Relaxed surfaces of Ir4Ga9Cu2 (R3)

Miller indices refer to the conventional cell with roughly a = 7.3 Å, c = 15.2 Å. A slab's termination, or an adsorbate's site, needn't be the most stable one. Unless it was free, the lattice is the bulk crystal's, which may come from another functional.

A (11-20) slab (6 Cu, 27 Ga and 12 Ir atoms), relaxed in r2SCAN with the first 15 atoms held:
45
Lattice="6.5981 0 0 -1.4815 9.7288 0 0 0 24.1009" pbc="T T F"
Ga 3.897 3.329 10.824
Ga 1.29 6.468 10.811
Ga 0.042 0.025 10.934
Ir 4.785 1.383 11.986
Ga 4.149 6.153 12.015
Ir -0.443 7.679 12.018
Ga 0.253 2.9 12.124
Ga 1.4 9.464 12.081
Ir 2.153 4.552 12.216
Ir 0.717 0.596 13.29
Ga 2.641 2.194 13.29
Cu 4.637 3.851 13.29
Ga -0.084 5.41 13.29
Cu 1.975 7.12 13.29
Ga 3.838 8.667 13.29
Ga 5.021 1.394 7.248
Ga 2.273 4.619 7.216
Ga -0.428 7.931 7.257
Ir 0.771 6.168 8.344
Ga 1.582 1.311 8.416
Ir 3.504 2.86 8.365
Ga 5.409 4.605 8.403
Ga 2.84 7.761 8.54
Ir 4.767 9.464 8.498
Cu 0.613 8.692 9.645
Ga 3.944 0.553 9.69
Cu 5.982 2.271 9.655
Ga 1.266 3.827 9.728
Ir 3.303 5.493 9.682
Ga 5.235 7.026 9.689
Ga 5.3 1.62 14.408
Ga -0.165 8.139 14.434
Ga 2.646 4.958 14.534
Ga 1.548 1.294 15.732
Ir 3.566 2.832 15.677
Ir 0.738 6.225 15.685
Ir 4.662 9.388 15.798
Ga 5.482 4.531 15.932
Ga 2.731 7.777 16.092
Ga 3.991 0.594 16.708
Cu 6.048 2.234 16.711
Ga 1.389 3.856 16.75
Cu 0.536 8.77 16.729
Ir 3.347 5.487 16.763
Ga 5.203 7.098 16.804

A (11-20) slab (6 Cu, 27 Ga and 12 Ir atoms), relaxed in r2SCAN with the first 18 atoms held:
45
Lattice="6.5981 0 0 -1.4815 9.7288 0 0 0 25.2586" pbc="T T F"
Ga 5.33 1.604 10.797
Ga -0.143 8.193 10.811
Ga 2.601 4.889 10.921
Ga 1.591 1.289 12.001
Ir 3.596 2.814 12.004
Ir 0.745 6.247 11.973
Ga 5.439 4.599 12.067
Ga 2.811 7.764 12.111
Ir 4.712 9.416 12.202
Ga 3.956 0.545 13.277
Cu 6.014 2.255 13.277
Ga 1.279 3.802 13.277
Ir 3.275 5.46 13.277
Ga 5.2 7.058 13.277
Cu 0.597 8.716 13.277
Ga 1.29 6.468 14.448
Ga 3.897 3.329 14.461
Ga 0.042 0.025 14.572
Ga 3.557 3.062 7.252
Ga 4.807 9.454 7.25
Ir 4.776 1.291 8.347
Ga 4.053 6.152 8.385
Ga 1.35 9.425 8.411
Ga 0.245 2.876 8.505
Ir -0.601 7.688 8.47
Ir 2.155 4.544 8.571
Ga -0.075 5.424 9.48
Cu 1.881 7.102 9.49
Ir 0.733 0.63 9.65
Cu 4.645 3.817 9.621
Ga 2.655 2.176 9.68
Ga 3.813 8.651 9.721
Ir 4.762 1.359 15.629
Ga 0.278 2.868 15.6
Ga 4.169 6.126 15.72
Ir -0.437 7.711 15.72
Ir 2.151 4.532 15.83
Ga 1.459 9.4 16.093
Ir 0.754 0.669 16.834
Ga -0.025 5.386 16.77
Cu 2.052 7.066 16.759
Ga 3.986 8.646 16.814
Ga 2.611 2.286 16.94
Cu 4.542 3.923 16.923
Ga 5.754 2.13 17.995

A (11-23) slab (8 Cu, 36 Ga and 16 Ir atoms), relaxed in r2SCAN with the first 26 atoms held:
60
Lattice="6.5981 0 0 -2.5583 11.9838 0 0 0 25.0562" pbc="T T F"
Ga 5.007 2.694 10.177
Ga 1.159 10.771 10.212
Ir 5.881 0.242 10.508
Cu 0.584 4.252 10.543
Cu 1.961 8.236 10.52
Ga 3.997 9.841 10.943
Ga 1.269 1.721 10.954
Ga 2.702 5.77 11.043
Ir 3.002 3.316 11.57
Ir 4.445 7.539 11.596
Ir -0.745 11.353 11.757
Ga 0.084 8.869 11.944
Ga 3.957 0.89 11.969
Ga 5.319 4.88 11.957
Ga 6.345 0.112 13.088
Ga 2.449 8.005 13.141
Ga 1.159 4.098 13.176
Cu 1.961 1.563 13.483
Ir 3.323 5.553 13.472
Cu -1.975 9.563 13.507
Ga 3.997 3.168 13.907
Ga -1.29 7.032 13.918
Ga 0.143 11.081 14.007
Ir 0.443 8.627 14.534
Ir 4.445 0.866 14.56
Ir -0.745 4.68 14.721
Ga -1.516 9.237 7.408
Ga 2.517 1.388 7.534
Ga 3.917 5.414 7.525
Cu 4.584 2.896 7.706
Ir -0.671 6.903 7.738
Cu 0.657 10.912 7.749
Ga 0.009 4.482 7.803
Ga 1.325 8.403 7.788
Ga 5.218 0.473 7.9
Ir 0.406 2.176 8.593
Ir 3.007 10.014 8.586
Ir 1.8 6.051 8.778
Ga -1.408 11.525 8.882
Ga 2.557 3.607 8.97
Ga 3.892 7.583 9.037
Ga -0.223 6.792 10.186
Ga 0.035 2.22 14.837
Ga 1.359 6.216 14.884
Ga 2.694 10.206 14.867
Ga 3.807 5.384 16.032
Ga 2.518 1.368 16.103
Ga -1.327 9.363 16.14
Ir 0.718 10.901 16.448
Cu 4.628 2.914 16.548
Cu -0.618 6.84 16.542
Ga 5.064 0.493 17.24
Ga -0.073 4.466 17.211
Ga 1.183 8.534 17.213
Ir 0.442 2.011 17.256
Ir 1.822 6.107 17.313
Ir 3.257 10.03 17.304
Ga 2.415 3.625 17.501
Ga 3.798 7.625 17.543
Ga -1.388 11.59 17.597

A (10-10) slab (10 Cu, 45 Ga and 20 Ir atoms), relaxed in r2SCAN with the first 15 atoms held:
75
Lattice="7.3014 0 0 0 15.2278 0 0 0 22.998" pbc="T T F"
Ga 2.466 0.049 11.418
Ga 4.86 2.047 11.427
Ir 4.955 4.565 11.375
Cu 0 0.952 11.49
Ga 0 3.392 11.49
Cu 0 6.068 11.49
Ga 4.817 7.123 11.528
Ga 0 8.49 11.49
Ir 4.725 9.641 11.472
Ga 2.356 10.2 11.498
Ir 0 11.084 11.49
Ga 4.926 12.199 11.515
Ga 0 13.585 11.49
Ga 2.48 5.124 11.554
Ir 4.923 14.717 11.623
Ga 2.342 5.168 7.115
Ga 4.915 12.153 7.126
Ga 2.435 0.022 7.218
Ga 7.119 3.41 7.172
Ga 4.922 7.115 7.235
Ga 2.519 10.081 7.156
Cu 7.241 0.934 7.321
Ga 4.779 2.027 7.287
Ir 7.29 5.958 7.337
Ga 7.21 8.445 7.263
Cu 0.043 11.031 7.33
Ir 4.869 14.626 7.35
Ir 4.726 4.58 7.358
Ir 4.919 9.671 7.435
Ga 7.189 13.543 7.358
Ga 1.244 2.062 9.317
Ga 3.631 3.452 9.347
Ga 6.123 5.09 9.321
Ga 1.244 7.104 9.255
Ir 1.293 9.618 9.292
Ga 6.004 0.079 9.418
Ir 3.613 0.986 9.427
Cu 3.621 6.032 9.409
Ga 3.658 8.477 9.355
Ga 6.119 10.229 9.448
Cu 3.621 11.139 9.427
Ga 1.229 12.196 9.417
Ga 3.64 13.577 9.357
Ir 1.103 14.716 9.373
Ir 1.285 4.561 9.533
Ir 3.627 6.062 13.549
Ga 6.086 10.266 13.516
Cu 3.605 11.114 13.55
Ir 1.327 14.718 13.48
Ga 6.139 0.027 13.65
Cu 3.634 0.994 13.556
Ga 3.642 3.422 13.65
Ir 1.118 4.55 13.563
Ga 6.022 5.124 13.582
Ga 1.285 7.114 13.647
Ga 3.654 8.528 13.623
Ga 1.213 12.211 13.564
Ga 3.635 13.562 13.618
Ga 1.197 2.046 13.7
Ir 1.254 9.627 13.738
Ir 4.929 9.685 15.55
Ir 0.004 0.896 15.638
Ga 7.155 8.429 15.59
Cu 0.005 11.122 15.628
Ir 4.73 14.706 15.594
Ir 4.87 4.497 15.652
Cu 7.273 5.926 15.679
Ga 4.848 7.099 15.658
Ga 4.917 1.994 15.849
Ga 7.188 3.377 15.761
Ga 2.429 5.102 15.75
Ga 2.531 10.114 15.827
Ga 4.854 12.202 15.769
Ga 7.177 13.591 15.752
Ga 2.366 0.144 15.86

A (12-32) slab (10 Cu, 45 Ga and 20 Ir atoms), relaxed in r2SCAN with the first 28 atoms held:
75
Lattice="9.841 0 0 -3.4305 10.4432 0 0 0 26.0759" pbc="T T F"
Ga 7.193 5.69 11.036
Cu 2.317 1.499 11.35
Ga 7.188 1.576 11.321
Ir -1.19 7.547 11.632
Ga 3.822 7.613 11.72
Ga 3.698 3.723 11.784
Cu 5.096 9.937 12.098
Ga 0.136 9.998 12.075
Ga 0.298 5.61 12.422
Ir 5.169 5.652 12.55
Ga 0.018 1.686 12.662
Ga 6.354 7.979 12.829
Ir 1.474 7.916 12.852
Ga 6.452 3.507 13.136
Ir 1.64 3.581 13.078
Ga 2.77 10.022 13.316
Cu 7.734 5.831 13.63
Ga 2.764 5.908 13.601
Ir 7.658 1.435 13.912
Ga 2.829 1.502 14.001
Ga -0.726 8.055 14.065
Cu 4.102 3.825 14.378
Ga -0.857 3.887 14.355
Ga 5.715 9.942 14.702
Ir 0.745 9.984 14.831
Ga 5.436 6.018 14.942
Ir 0.481 1.804 15.132
Ga 5.361 1.867 15.109
Ga -0.939 5.844 7.194
Ga -0.624 9.383 7.425
Cu 4.049 1.26 7.825
Ga 5.329 3.553 7.935
Ga 5.808 7.459 8.043
Ir 0.771 7.34 8.067
Ga 1.815 9.651 8.315
Ir -2.866 9.675 8.446
Ga 2.099 5.299 8.483
Ga 1.677 1.471 8.635
Ir 6.993 5.289 8.552
Cu 3.342 7.641 8.977
Ga -1.62 7.637 9.144
Ir 3.241 3.273 9.295
Ga 4.707 9.839 9.382
Ga 8.233 3.27 9.5
Cu -0.334 5.538 9.843
Ga 4.55 5.655 9.782
Ir -0.265 1.315 10.252
Ga 4.703 1.31 10.259
Ga 1.06 7.717 10.419
Ga 0.981 3.616 10.533
Ir 5.882 3.57 10.63
Ir 2.667 9.684 10.744
Ga -2.375 9.65 10.924
Ir 7.07 7.954 15.335
Ga 2.07 7.88 15.403
Ga 1.825 3.953 15.54
Ga -1.64 10.255 15.849
Cu 3.308 10.203 16.028
Ga -1.553 5.943 16.304
Ir 3.259 5.856 16.28
Ga 8.113 1.831 16.458
Ga 4.528 8.162 16.629
Cu -0.259 8.191 16.725
Ir -0.29 3.874 16.96
Ga 0.93 6.105 17.264
Ir 5.964 6.201 17.331
Ga 1.123 10.249 17.312
Ir 5.877 1.943 17.533
Ga 4.601 4.101 17.499
Ga 0.944 1.763 17.708
Ga 7.233 4.096 17.898
Cu 2.169 3.993 18.003
Ga -2.485 8.124 18.059
Ir -1.171 10.212 18.25
Ga 3.543 1.929 18.483

A (21-31) slab (10 Cu, 45 Ga and 20 Ir atoms), relaxed in r2SCAN with the first 30 atoms held:
75
Lattice="6.5981 0 0 1.0768 15.043 0 0 0 26.6615" pbc="T T F"
Ga 2.601 4.429 11.187
Ir 7.27 14.115 11.168
Ir 5.834 10.016 11.25
Ga 1.591 0.674 11.362
Ga 1.16 11.566 11.638
Ir 3.596 2.153 11.735
Ga 6.455 7.661 11.882
Cu 3.156 13.174 12.04
Ga 5.439 3.869 12.229
Ga 5.033 14.686 12.418
Ir 0.745 5.491 12.537
Ga 3.848 10.709 12.631
Cu 6.014 1.302 12.833
Ga 2.811 6.929 13.039
Ga 1.279 2.803 13.209
Ir 4.712 8.51 13.529
Ga 1.119 13.867 13.548
Ir 3.275 4.411 13.611
Ga 6.707 10.112 13.723
Ga 5.2 5.961 13.999
Ir 2.115 11.591 14.096
Ga 3.897 2.056 14.243
Cu 0.597 7.569 14.401
Ga 3.958 13.307 14.59
Ga 2.474 9.081 14.779
Ir 5.862 14.929 14.898
Ga 1.29 5.104 14.992
Cu 4.533 10.74 15.194
Ga 0.253 1.324 15.4
Ga 6.396 12.241 15.57
Ga 3.657 3.567 7.23
Ga 2.915 0.105 7.742
Ir 4.88 1.634 7.938
Ga 0.943 6.649 7.95
Ga 0.369 3.016 8.251
Ga 6.402 14.108 8.283
Cu 4.594 12.524 8.407
Ga 4.982 9.974 8.679
Ir 0.763 0.474 8.848
Ir 2.194 4.739 8.752
Ga 4.122 6.314 9.041
Ga 2.66 2.13 9.361
Ir 6.031 7.838 9.362
Ga 2.305 13.155 9.363
Cu 4.661 3.756 9.719
Ga 1.355 9.501 9.836
Ga 6.513 5.262 10.113
Ir 3.275 11.058 10.156
Ga 5.351 1.249 10.303
Cu 1.935 6.928 10.481
Ga 5.379 12.508 10.765
Ga 3.797 8.447 10.863
Ir 2.148 2.9 15.874
Ga 5.166 8.283 15.878
Ir 1.788 13.864 15.959
Ga 4.164 4.487 16.054
Ga 2.639 0.349 16.316
Ir 6.141 5.954 16.488
Ga 2.423 11.439 16.531
Cu 4.661 1.977 16.833
Ga 6.516 3.53 17.013
Ga 1.452 7.518 17.155
Ir 3.282 9.253 17.318
Ga 6.483 14.682 17.424
Cu 2.021 5.072 17.505
Ga 3.955 6.658 17.842
Ir 7.214 12.32 18.104
Ir 5.886 8.28 18.157
Ga 5.265 10.652 18.188
Ga 2.679 2.68 18.331
Ga 2.55 13.959 18.492
Ir 3.427 0.379 18.649
Ga 1.143 9.848 18.561
Cu 3.053 11.487 18.912
Ga 5.062 13.046 19.109
